Relaxed structures from a DFT study of an interstitial O2 molecule in amorphous InGaZnO4 of low density (4.75 g/cm³)

They can include metastable forms and reference structures, such as a clean host or a free molecule. Learned potentials proposed many of the starting structures, and made any amorphous part.

A periodic cell (Ga24In24O98Zn24, net moment 2 μB), relaxed in r2SCAN:
170
Lattice="13.8357 0 0 0 13.8357 0 0 0 13.8357" pbc="T T T"
O 8.597 8.573 0.171
O 5.315 11.46 0.233
O 6.994 5.233 0.294
O 13.287 10.241 0.286
In 2.895 7.345 0.418
O 11.787 7.884 0.608
Zn 1.386 10.533 0.584
O 3.055 9.531 0.691
O 10.239 11.27 0.714
O 0.87 7.498 0.792
Zn 8.719 4.595 0.934
Ga 8.666 10.275 1.016
O 9.799 6.116 1.299
In 11.534 9.798 1.362
O 8.795 2.796 1.569
Zn 5.799 5.567 1.674
Zn 8.046 13.396 1.664
O 13.311 5.393 1.81
O 4.176 6.71 1.869
Zn 11.604 6.257 2
Zn 8.56 7.539 1.969
O 7.605 11.415 1.971
Ga 5.785 11.788 1.971
O 6.091 13.592 2.176
O 9.601 9.252 2.49
Zn 0.663 6.704 2.614
O 1.253 10.85 2.567
O 7.064 6.698 2.716
O 4.766 4.375 3.03
O 8.809 0.398 3.248
Ga 8.485 2.258 3.242
O 4.616 11.224 3.225
O 12.093 10.433 3.264
Ga 3.86 5.913 3.51
Ga 2.827 10.975 3.507
O 6.682 2.297 3.587
Ga 13.82 9.988 3.573
Ga 5.979 0.604 3.766
O 0.175 8.168 3.8
O 11.238 6.761 3.854
O 2.127 6.244 4.065
In 10.323 10.068 4.331
O 4.423 1.343 4.363
Ga 5.109 3.16 4.38
Ga 6.617 6.986 4.448
O 3.114 9.366 4.379
O 6.499 8.783 4.703
O 9.221 3.091 4.767
Zn 4.912 9.843 4.8
O 2.394 12.293 4.783
Ga 8.63 13.291 4.815
Zn 9.702 6.916 4.864
O 8.867 11.482 4.935
O 4.932 6.414 4.97
Zn 12.68 7.144 4.954
O 6.833 13.58 5.233
Zn 3.295 0.098 5.276
O 8.077 6.053 5.252
In 1.755 8.226 5.404
O 0.376 10.196 5.421
O 1.731 1.294 5.56
O 12.52 2.213 5.635
O 3.618 3.77 5.593
O 9.299 8.727 5.585
Ga 8.091 4.256 5.683
O 13.384 13.101 5.656
O 10.005 0.19 5.814
Zn 10.521 2.092 5.843
O 6.313 3.836 5.774
Zn 1.87 5.337 5.772
In 7.611 10.033 5.881
Ga 0.992 11.896 5.869
Ga 0.008 1.024 6.05
O 0.361 6.722 6.17
O 11.288 10.715 6.175
O 5.793 10.975 6.182
In 11.427 12.699 6.368
Ga 2.493 2.647 6.523
Zn 13.04 3.82 6.54
O 11.732 8.017 6.547
Ga 5.934 12.724 6.671
In 4.98 5.132 6.76
Zn 12.799 9.698 6.768
O 1.1 3.898 6.917
O 4.337 13.544 6.932
O 11.726 5.086 6.99
O 2.567 8.814 7.256
O 3.031 5.796 7.367
O 8.702 4.225 7.455
In 10.024 8.732 7.648
O 1.177 11.733 7.665
O 10.646 2.46 7.812
O 5.641 6.906 7.787
O 0.023 1.113 7.948
In 12.834 6.788 7.855
O 7.992 9.634 7.95
O 3.045 1.944 8.108
Ga 10.495 4.273 8.121
O 7.079 12.77 8.137
Zn 12.023 1.407 8.324
O 8.976 7.088 8.375
In 3.732 7.569 8.375
O 13.541 9.018 8.428
Zn 1.486 9.925 8.425
O 11.774 13.283 8.351
O 5.345 3.875 8.536
In 7.357 3.605 8.874
In 1.755 5.001 8.866
In 7.073 7.871 8.9
In 0.234 13.105 8.914
In 3.609 13.728 8.852
O 10.853 10.089 9.089
Zn 7.907 11.139 9.105
O 13.658 5.428 9.213
Ga 4.025 2.884 9.343
O 3.837 11.608 9.278
O 11.653 7.438 9.553
Ga 7.722 13.721 9.566
O 7.478 1.701 9.708
O 10.736 4.777 9.849
O 2.522 6.733 9.923
O 4.98 8.544 9.898
Ga 12.315 9.171 9.859
In 11.093 12.024 9.875
O 9.063 12.526 9.99
Ga 4.913 10.415 10.095
O 1.941 13.425 10.068
O 4.609 1.362 10.206
O 13.227 11.693 10.153
O 2.843 3.927 10.264
In 9.353 6.368 10.299
O 1.839 9.629 10.328
O 7.736 4.95 10.353
O 6.661 10.707 10.507
O 12.616 1.838 10.703
In 12.446 5.956 10.859
O 7.781 7.783 10.872
O 13.697 2.304 10.976
In 2.345 11.584 11.011
Ga 1.766 7.949 11.091
Ga 6.175 1.471 11.156
O 6.681 13.543 11.178
Ga 4.987 7.62 11.618
O 12.43 9.453 11.638
Zn 3.262 5.172 11.689
O 5.118 5.808 11.684
O 4.245 10.957 11.804
O 0.238 7.164 11.852
O 11.36 12.505 11.916
O 10.529 6.39 12.012
In 6.917 4.649 12.214
O 3.241 7.994 12.255
Zn 7.649 9.023 12.318
In 13.109 11.34 12.271
In 6.348 11.867 12.29
O 6.577 2.566 12.495
O 12.645 4.655 12.503
Zn 10.757 4.429 12.586
O 5.729 8.789 12.838
O 1.279 11.649 12.765
O 9.083 3.759 12.874
O 8.115 10.961 12.918
In 9.627 12.448 12.931
Zn 13.249 8.396 13.209
O 2.312 5.416 13.303
Ga 4.384 9.966 13.405
Zn 8.33 2.078 13.589
Zn 10.113 7.367 13.566
O 8.527 0.143 13.732
In 0.282 5.566 13.699

A periodic cell (Ga24In24O98Zn24, net moment 2 μB), relaxed in HSE06:
170
Lattice="13.8357 0 0 0 13.8357 0 0 0 13.8357" pbc="T T T"
O 8.596 8.582 0.158
O 5.32 11.463 0.207
O 6.986 5.215 0.288
O 13.277 10.255 0.259
In 2.874 7.339 0.402
O 11.782 7.902 0.606
O 3.027 9.528 0.631
Zn 1.376 10.58 0.569
O 10.233 11.266 0.723
O 0.865 7.466 0.784
Zn 8.721 4.591 0.917
Ga 8.664 10.271 1.016
O 9.793 6.12 1.29
In 11.536 9.807 1.347
O 8.806 2.801 1.58
Zn 5.786 5.574 1.665
Zn 8.043 13.392 1.672
O 13.301 5.385 1.806
O 4.145 6.703 1.853
Zn 8.543 7.537 1.94
O 7.587 11.41 1.947
Ga 5.773 11.795 1.949
Zn 11.589 6.244 2.018
O 6.086 13.59 2.178
O 9.591 9.26 2.486
Zn 0.662 6.695 2.612
O 1.246 10.855 2.561
O 7.042 6.72 2.706
O 4.748 4.375 3.022
Ga 8.48 2.264 3.245
O 12.085 10.411 3.248
O 4.595 11.21 3.182
O 8.796 0.403 3.255
Ga 3.852 5.914 3.502
Ga 2.812 10.991 3.509
O 6.678 2.305 3.58
Ga 13.814 9.991 3.565
Ga 5.98 0.618 3.757
O 0.175 8.175 3.797
O 11.237 6.722 3.877
O 2.128 6.252 4.069
O 4.422 1.349 4.348
In 10.306 10.09 4.312
Ga 5.099 3.166 4.372
Ga 6.613 6.981 4.442
O 3.099 9.392 4.389
O 6.492 8.773 4.724
O 9.207 3.094 4.771
Zn 4.916 9.854 4.77
O 2.376 12.31 4.773
Ga 8.622 13.296 4.819
Zn 9.709 6.93 4.891
O 8.847 11.485 4.921
O 4.933 6.402 4.958
Zn 12.677 7.165 4.956
O 8.077 6.05 5.233
O 6.828 13.598 5.229
Zn 3.28 0.121 5.271
In 1.745 8.245 5.398
O 0.366 10.21 5.406
O 1.721 1.316 5.573
O 12.518 2.222 5.635
O 3.62 3.77 5.597
O 9.307 8.751 5.583
O 13.38 13.118 5.649
Ga 8.083 4.261 5.688
O 10.008 0.184 5.804
Zn 10.517 2.093 5.833
O 6.306 3.85 5.761
Zn 1.872 5.354 5.782
In 7.605 10.034 5.87
Ga 0.98 11.906 5.86
Ga 0.002 1.035 6.05
O 11.294 10.741 6.128
O 5.804 10.996 6.147
O 0.365 6.748 6.175
In 11.434 12.708 6.354
Ga 2.486 2.667 6.532
Zn 13.039 3.83 6.537
O 11.72 8.023 6.559
Ga 5.921 12.737 6.658
In 4.98 5.13 6.755
Zn 12.782 9.71 6.76
O 1.099 3.914 6.923
O 4.32 13.541 6.929
O 11.728 5.095 7.007
O 2.566 8.815 7.244
O 3.045 5.787 7.372
O 8.693 4.226 7.463
In 10.011 8.734 7.646
O 1.148 11.739 7.654
O 10.65 2.475 7.808
O 5.639 6.905 7.791
In 12.836 6.798 7.852
O 7.976 9.631 7.933
O 13.831 1.104 7.951
O 3.051 1.952 8.105
Ga 10.492 4.281 8.124
O 7.044 12.789 8.134
Zn 11.991 1.379 8.311
In 3.734 7.575 8.349
O 11.749 13.271 8.335
O 8.977 7.103 8.386
O 13.534 9.035 8.417
Zn 1.486 9.927 8.422
O 5.359 3.868 8.526
In 7.359 3.609 8.886
In 1.761 5.03 8.876
In 7.072 7.873 8.887
In 0.238 13.113 8.914
In 3.615 13.733 8.85
O 10.857 10.091 9.062
Zn 7.87 11.15 9.078
O 13.667 5.449 9.207
Ga 4.03 2.89 9.334
O 3.841 11.622 9.288
O 11.671 7.438 9.549
Ga 7.719 13.729 9.552
O 7.471 1.704 9.702
Ga 12.31 9.172 9.842
O 10.725 4.785 9.85
O 2.492 6.785 9.863
O 4.964 8.543 9.891
In 11.078 12.021 9.861
O 9.061 12.531 9.921
O 1.949 13.421 10.048
Ga 4.895 10.409 10.098
O 13.201 11.738 10.148
O 4.611 1.366 10.198
O 2.86 3.951 10.251
In 9.338 6.364 10.301
O 1.827 9.657 10.337
O 7.739 4.934 10.373
O 6.641 10.713 10.494
In 12.456 5.966 10.848
O 7.776 7.788 10.847
In 2.347 11.602 11.015
Ga 1.756 7.96 11.07
Ga 6.173 1.463 11.15
O 13.14 1.504 11.192
O 6.694 13.544 11.178
O 0.291 1.993 11.647
Ga 4.964 7.605 11.601
O 12.435 9.475 11.611
Zn 3.277 5.114 11.746
O 5.116 5.794 11.693
O 0.236 7.18 11.84
O 4.232 10.958 11.8
O 11.328 12.478 11.904
O 10.523 6.393 11.994
In 6.907 4.628 12.22
O 3.223 7.938 12.238
In 13.101 11.352 12.248
Zn 7.634 9.014 12.313
In 6.355 11.862 12.269
O 6.569 2.559 12.487
Zn 10.758 4.42 12.527
O 12.654 4.67 12.48
O 1.256 11.695 12.746
O 5.707 8.782 12.814
O 9.093 3.746 12.872
O 8.118 10.975 12.902
In 9.633 12.445 12.958
Zn 13.238 8.403 13.193
O 2.291 5.383 13.325
Ga 4.384 9.971 13.394
Zn 8.353 2.073 13.597
Zn 10.123 7.361 13.563
O 8.558 0.142 13.747
In 0.271 5.545 13.707

A periodic cell (Ga24In24O98Zn24, charge -1, net moment 1 μB), relaxed in r2SCAN:
170
Lattice="13.8357 0 0 0 13.8357 0 0 0 13.8357" pbc="T T T"
O 8.604 8.543 0.206
O 7.008 5.211 0.318
O 13.304 10.203 0.333
O 5.285 11.45 0.257
In 2.904 7.304 0.442
O 11.777 7.876 0.632
Zn 1.403 10.498 0.627
O 3.066 9.489 0.728
O 0.88 7.465 0.815
O 10.189 11.283 0.824
Zn 8.753 4.565 0.918
Ga 8.643 10.242 1.07
O 9.803 6.09 1.334
In 11.515 9.799 1.369
O 8.803 2.766 1.56
Zn 5.819 5.54 1.712
Zn 8.031 13.353 1.704
O 13.309 5.376 1.816
O 4.184 6.675 1.899
Zn 11.608 6.246 2.033
Zn 8.579 7.509 2.017
O 7.569 11.376 2.02
Ga 5.761 11.77 1.994
O 6.077 13.573 2.204
O 9.586 9.223 2.537
Zn 0.663 6.677 2.638
O 1.263 10.841 2.599
O 7.076 6.67 2.762
O 4.774 4.346 3.061
Ga 8.491 2.242 3.238
O 8.807 0.379 3.262
O 12.092 10.411 3.274
O 4.612 11.202 3.259
Ga 3.857 5.88 3.542
O 6.692 2.281 3.608
Ga 13.816 9.974 3.588
Ga 2.826 10.964 3.554
Ga 5.991 0.588 3.794
O 0.182 8.156 3.814
O 11.234 6.76 3.884
O 2.122 6.207 4.086
O 4.433 1.324 4.385
Ga 5.112 3.135 4.417
O 3.127 9.345 4.406
In 10.33 10.064 4.363
Ga 6.632 6.951 4.496
O 9.246 3.079 4.747
O 6.505 8.748 4.761
Zn 4.926 9.822 4.827
O 2.407 12.286 4.819
Ga 8.647 13.298 4.849
Zn 9.722 6.907 4.941
O 4.938 6.383 4.996
Zn 12.676 7.142 4.988
O 8.866 11.484 4.96
Zn 3.299 0.099 5.319
O 8.096 6.019 5.306
O 6.847 13.58 5.266
O 12.624 2.247 5.382
In 1.754 8.238 5.435
O 0.39 10.201 5.431
O 1.738 1.269 5.605
O 3.62 3.741 5.629
O 9.309 8.728 5.634
Zn 10.666 2.102 5.725
Ga 8.111 4.208 5.7
O 13.385 13.111 5.651
O 10.015 0.233 5.826
O 6.325 3.813 5.805
Zn 1.807 5.329 5.802
In 7.623 10.025 5.911
Ga 0.981 11.916 5.886
Ga 13.818 1.049 6.051
O 0.378 6.763 6.196
O 11.299 10.758 6.166
O 5.805 10.97 6.198
In 11.438 12.739 6.399
Ga 2.451 2.649 6.556
Zn 12.908 3.726 6.614
O 11.74 8.074 6.559
Ga 5.952 12.715 6.704
In 4.965 5.102 6.783
Zn 12.798 9.748 6.786
O 1.046 3.892 6.948
O 11.73 5.221 6.943
O 4.356 13.538 6.961
O 2.584 8.819 7.286
O 3.013 5.776 7.386
O 8.749 4.097 7.47
O 11.123 2.666 7.586
In 10.042 8.747 7.712
O 1.163 11.75 7.684
O 5.631 6.877 7.814
O 13.815 1.149 7.936
In 12.845 6.839 7.87
O 7.984 9.611 7.982
O 3.042 1.941 8.129
Ga 10.542 4.344 8.086
O 7.089 12.753 8.17
O 8.974 7.077 8.384
In 3.719 7.542 8.4
O 13.548 9.055 8.437
Zn 1.5 9.946 8.441
O 11.777 13.295 8.351
O 5.354 3.861 8.562
Zn 12.007 1.436 8.69
In 7.366 3.585 8.9
In 1.723 4.977 8.878
In 7.065 7.85 8.916
In 0.224 13.158 8.916
In 3.61 13.723 8.87
O 10.87 10.165 9.114
O 13.647 5.477 9.231
Zn 7.906 11.098 9.151
O 3.83 11.593 9.295
Ga 4.019 2.879 9.361
O 11.635 7.485 9.56
Ga 7.728 13.687 9.62
O 7.47 1.672 9.721
O 10.729 4.796 9.834
O 4.972 8.522 9.919
Ga 12.313 9.224 9.862
O 2.515 6.71 9.95
In 11.083 12.164 9.954
Ga 4.896 10.394 10.119
O 9.007 12.445 10.063
O 1.948 13.426 10.079
O 4.598 1.359 10.229
O 13.24 11.779 10.21
O 2.834 3.924 10.275
In 9.346 6.365 10.316
O 1.853 9.616 10.343
O 7.727 4.946 10.367
O 6.639 10.68 10.542
O 11.501 1.664 10.577
O 10.71 0.637 10.875
In 12.441 5.997 10.877
O 7.778 7.779 10.892
In 2.334 11.585 11.02
Ga 1.758 7.938 11.111
Ga 6.167 1.458 11.17
O 6.645 13.526 11.207
Ga 4.984 7.606 11.639
O 12.582 9.379 11.634
Zn 3.25 5.171 11.696
O 5.116 5.795 11.708
O 4.228 10.936 11.826
O 0.268 7.107 11.896
O 10.524 6.359 12.024
O 11.311 12.16 12.037
In 6.916 4.634 12.234
O 3.236 7.971 12.279
In 13.165 11.273 12.293
In 6.34 11.845 12.318
Zn 7.65 9.005 12.357
O 6.574 2.555 12.506
Zn 10.784 4.313 12.47
O 12.657 4.639 12.476
O 1.32 11.611 12.808
O 9.091 3.736 12.866
O 5.724 8.769 12.866
O 8.088 10.932 12.978
In 9.602 12.437 12.994
O 2.325 5.377 13.334
Zn 13.284 8.352 13.268
Ga 4.37 9.946 13.423
Zn 8.353 2.046 13.572
Zn 10.115 7.316 13.591
In 0.284 5.525 13.7
O 8.476 0.112 13.766

A periodic cell (Ga24In24O98Zn24, charge -1, net moment 1 μB), relaxed in HSE06:
170
Lattice="13.8357 0 0 0 13.8357 0 0 0 13.8357" pbc="T T T"
O 8.61 8.547 0.202
O 5.298 11.45 0.238
O 7.008 5.19 0.318
O 13.299 10.212 0.317
In 2.889 7.296 0.432
O 11.778 7.886 0.635
Zn 1.398 10.543 0.618
O 3.043 9.483 0.673
O 0.879 7.431 0.812
O 10.193 11.269 0.846
Zn 8.765 4.554 0.904
Ga 8.647 10.23 1.083
O 9.803 6.088 1.333
In 11.525 9.795 1.365
O 8.822 2.765 1.578
Zn 5.812 5.543 1.707
Zn 8.032 13.347 1.718
O 13.306 5.363 1.816
O 4.159 6.664 1.887
Zn 8.567 7.499 1.996
O 7.558 11.368 2.003
Ga 5.755 11.773 1.979
Zn 11.599 6.222 2.057
O 6.076 13.567 2.212
O 9.58 9.224 2.546
Zn 0.669 6.662 2.641
O 1.26 10.841 2.599
O 7.056 6.688 2.757
O 4.761 4.342 3.059
Ga 8.493 2.246 3.248
O 4.595 11.183 3.221
O 8.797 0.381 3.277
O 12.088 10.382 3.268
Ga 3.854 5.875 3.538
O 6.694 2.287 3.606
Ga 13.816 9.971 3.587
Ga 2.815 10.975 3.561
Ga 5.997 0.599 3.79
O 0.188 8.156 3.817
O 11.24 6.718 3.912
O 2.126 6.205 4.092
O 4.438 1.327 4.375
Ga 5.107 3.139 4.415
O 3.114 9.366 4.421
In 10.318 10.088 4.353
Ga 6.631 6.944 4.494
O 9.237 3.078 4.761
O 6.502 8.736 4.784
Zn 4.932 9.827 4.802
O 2.39 12.298 4.814
Ga 8.642 13.299 4.859
O 4.943 6.368 4.99
Zn 9.733 6.922 4.97
Zn 12.679 7.159 4.995
O 8.848 11.483 4.953
Zn 3.285 0.119 5.313
O 8.101 6.016 5.292
O 6.844 13.593 5.268
O 12.625 2.253 5.396
In 1.746 8.255 5.439
O 0.383 10.208 5.424
O 1.734 1.293 5.613
O 3.628 3.737 5.64
O 9.321 8.751 5.638
O 13.383 13.122 5.65
Zn 10.663 2.098 5.731
Ga 8.11 4.213 5.711
O 10.022 0.219 5.823
O 6.324 3.826 5.798
Zn 1.813 5.343 5.817
In 7.619 10.023 5.904
Ga 0.971 11.919 5.883
Ga 13.819 1.055 6.052
O 11.308 10.782 6.134
O 0.385 6.784 6.207
O 5.816 10.986 6.168
In 11.449 12.749 6.406
Ga 2.45 2.664 6.57
Zn 12.915 3.731 6.623
O 11.732 8.072 6.579
Ga 5.935 12.724 6.691
In 4.97 5.099 6.783
Zn 12.783 9.753 6.785
O 1.054 3.904 6.963
O 11.735 5.217 6.976
O 4.335 13.529 6.961
O 2.59 8.819 7.281
O 3.031 5.767 7.394
O 8.741 4.107 7.486
O 11.109 2.661 7.596
In 10.034 8.752 7.713
O 1.135 11.746 7.679
O 5.636 6.875 7.825
O 13.806 1.132 7.935
In 12.848 6.839 7.874
O 7.972 9.61 7.97
O 3.053 1.946 8.132
Ga 10.542 4.335 8.102
O 7.043 12.772 8.171
O 8.981 7.095 8.403
In 3.728 7.547 8.38
O 13.546 9.06 8.432
Zn 1.503 9.94 8.447
O 11.761 13.292 8.354
O 5.369 3.853 8.559
Zn 11.997 1.428 8.693
In 7.37 3.591 8.916
In 1.735 5.005 8.894
In 7.071 7.854 8.911
In 0.231 13.159 8.918
In 3.617 13.727 8.873
O 10.881 10.155 9.097
Zn 7.871 11.117 9.123
O 13.659 5.487 9.233
O 3.837 11.606 9.313
Ga 4.028 2.883 9.359
O 11.659 7.474 9.566
Ga 7.723 13.698 9.602
O 7.463 1.678 9.72
O 10.719 4.791 9.85
O 2.489 6.761 9.894
O 4.964 8.52 9.92
Ga 12.315 9.214 9.854
In 11.078 12.155 9.949
O 9.018 12.466 9.973
Ga 4.883 10.388 10.13
O 1.956 13.42 10.066
O 4.603 1.36 10.227
O 13.22 11.826 10.219
O 2.856 3.945 10.269
In 9.34 6.361 10.323
O 7.736 4.93 10.392
O 1.848 9.64 10.361
O 6.626 10.689 10.533
O 11.538 1.669 10.598
O 10.783 0.656 10.935
In 12.462 6.006 10.879
O 7.78 7.782 10.874
In 2.34 11.601 11.032
Ga 1.756 7.944 11.097
Ga 6.168 1.448 11.171
O 6.67 13.526 11.212
Ga 4.969 7.587 11.629
O 12.608 9.391 11.614
O 5.121 5.776 11.724
Zn 3.273 5.105 11.762
O 4.222 10.935 11.828
O 0.275 7.114 11.895
O 10.526 6.356 12.011
O 11.276 12.104 12.025
In 6.916 4.609 12.246
O 3.226 7.91 12.268
In 13.158 11.28 12.279
In 6.354 11.839 12.304
Zn 10.787 4.286 12.386
Zn 7.643 8.994 12.361
O 6.569 2.544 12.505
O 12.67 4.645 12.459
O 5.709 8.76 12.847
O 1.299 11.654 12.796
O 9.105 3.717 12.866
O 8.096 10.941 12.97
In 9.619 12.422 13.035
Zn 13.285 8.354 13.265
O 2.309 5.34 13.363
Ga 4.379 9.948 13.419
Zn 8.384 2.036 13.587
Zn 10.132 7.3 13.594
In 0.277 5.499 13.712
O 8.518 0.104 13.788

A periodic cell (Ga24In24O98Zn24, charge -2), relaxed in r2SCAN:
170
Lattice="13.8357 0 0 0 13.8357 0 0 0 13.8357" pbc="T T T"
O 8.559 0.222 0.056
O 8.605 8.65 0.129
O 5.288 11.515 0.234
O 6.976 5.24 0.328
O 13.308 10.236 0.315
In 2.919 7.344 0.459
O 11.765 7.963 0.622
Zn 1.408 10.531 0.607
O 3.083 9.528 0.718
O 0.894 7.495 0.828
O 10.184 11.456 0.779
Ga 8.652 10.385 0.93
Zn 8.717 4.649 0.979
O 9.778 6.19 1.31
In 11.485 9.93 1.296
O 8.807 2.858 1.616
Zn 5.809 5.591 1.724
Zn 8.073 13.353 1.744
O 13.286 5.425 1.81
O 4.182 6.719 1.932
Zn 11.594 6.347 1.997
Zn 8.543 7.635 1.957
O 7.562 11.394 2.001
Ga 5.76 11.805 1.982
O 6.091 13.595 2.236
O 9.588 9.308 2.449
Zn 0.66 6.692 2.647
O 1.254 10.825 2.581
O 7.078 6.751 2.744
O 4.771 4.37 3.073
O 12.093 10.444 3.233
O 4.6 11.221 3.236
O 8.817 0.421 3.297
Ga 8.489 2.277 3.271
Ga 2.816 10.964 3.53
O 6.683 2.306 3.627
Ga 3.858 5.901 3.563
Ga 13.801 9.976 3.581
Ga 5.989 0.61 3.82
O 0.179 8.159 3.826
O 11.235 6.79 3.869
O 2.122 6.213 4.104
In 10.317 10.055 4.29
O 4.413 1.341 4.383
Ga 5.109 3.154 4.43
O 3.122 9.364 4.414
Ga 6.62 6.992 4.486
O 9.238 3.084 4.803
O 6.455 8.783 4.767
O 2.374 12.291 4.779
Zn 9.703 6.907 4.892
Zn 4.899 9.901 4.875
O 8.892 11.509 4.941
Ga 8.652 13.327 4.869
O 4.946 6.389 5.012
Zn 12.676 7.138 4.989
Zn 3.253 0.106 5.289
O 8.079 6.035 5.277
O 6.865 13.637 5.302
In 1.753 8.236 5.441
O 0.375 10.198 5.428
O 12.584 2.253 5.498
O 3.621 3.737 5.65
O 9.29 8.729 5.568
O 13.383 13.116 5.618
O 1.692 1.246 5.717
Ga 8.11 4.237 5.73
O 10.045 0.201 5.845
Zn 10.632 2.093 5.813
O 6.325 3.825 5.826
Zn 1.835 5.318 5.83
In 7.62 10.056 5.861
Ga 0.97 11.917 5.878
O 11.296 10.643 6.119
Ga 13.759 1.03 6.17
O 0.378 6.727 6.188
O 5.837 11.056 6.193
In 11.432 12.633 6.312
Ga 2.49 2.622 6.606
O 11.731 7.982 6.582
Zn 13.006 3.657 6.746
In 4.981 5.107 6.814
Zn 12.804 9.672 6.804
Ga 5.954 12.808 6.754
O 4.293 13.534 6.909
O 1.11 3.881 7.002
O 11.761 5.068 7.039
O 2.626 8.816 7.267
O 3.035 5.78 7.409
O 8.743 4.199 7.494
In 10.028 8.796 7.643
O 10.881 2.488 7.742
O 1.167 11.753 7.673
O 5.651 6.881 7.835
In 12.853 6.741 7.873
O 7.941 9.623 7.923
O 13.626 1.214 8.041
O 3.082 1.939 8.185
Ga 10.535 4.238 8.164
O 11.944 13.04 8.23
O 9.021 7.122 8.384
In 3.735 7.548 8.421
O 13.634 8.954 8.403
Zn 1.54 9.955 8.421
O 6.807 12.966 8.369
O 5.36 3.875 8.605
Zn 11.615 1.116 8.756
In 7.384 3.634 8.926
In 1.793 4.942 8.926
In 7.101 7.868 8.912
Zn 7.623 11.236 8.928
In 0.26 13.206 8.908
In 3.717 13.688 8.874
O 11.025 10.024 9.056
O 13.697 5.389 9.244
O 3.8 11.54 9.251
O 9.164 12.323 9.273
Ga 4.075 2.841 9.429
O 7.522 1.712 9.639
O 11.718 7.371 9.601
Ga 8.157 13.776 9.721
Ga 12.417 9.091 9.848
O 10.737 4.747 9.898
O 4.982 8.52 9.935
In 11.134 12.01 9.879
O 2.542 6.694 9.971
O 2.013 13.453 10.045
Ga 4.871 10.388 10.128
O 4.68 1.304 10.263
O 2.893 3.9 10.345
In 9.412 6.405 10.307
O 1.916 9.581 10.32
O 13.369 11.828 10.26
O 7.753 5.022 10.373
O 10.998 0.353 10.477
O 6.628 10.701 10.516
In 12.494 5.893 10.895
O 7.836 7.832 10.874
In 2.275 11.59 10.979
O 9.645 0.417 11.101
Ga 6.315 1.433 11.1
Ga 1.762 7.921 11.121
O 6.975 13.56 11.279
O 12.828 9.316 11.579
O 5.144 5.821 11.739
Ga 4.997 7.628 11.659
Zn 3.294 5.168 11.753
O 4.21 10.995 11.811
O 0.314 7.017 11.927
O 10.562 6.398 12.041
O 11.165 11.742 11.956
In 6.953 4.652 12.239
O 3.243 7.971 12.293
Zn 7.663 9.134 12.259
In 13.159 11.265 12.273
In 6.325 11.904 12.272
O 6.618 2.572 12.448
O 12.654 4.606 12.549
Zn 10.761 4.423 12.594
O 5.736 8.84 12.838
O 1.326 11.633 12.804
In 9.622 12.673 12.845
O 9.071 3.817 12.921
O 8.112 11.062 12.915
Zn 13.31 8.346 13.285
O 2.366 5.375 13.395
Ga 4.377 10.006 13.408
Zn 8.372 2.104 13.599
Zn 10.105 7.414 13.56
In 0.317 5.533 13.717
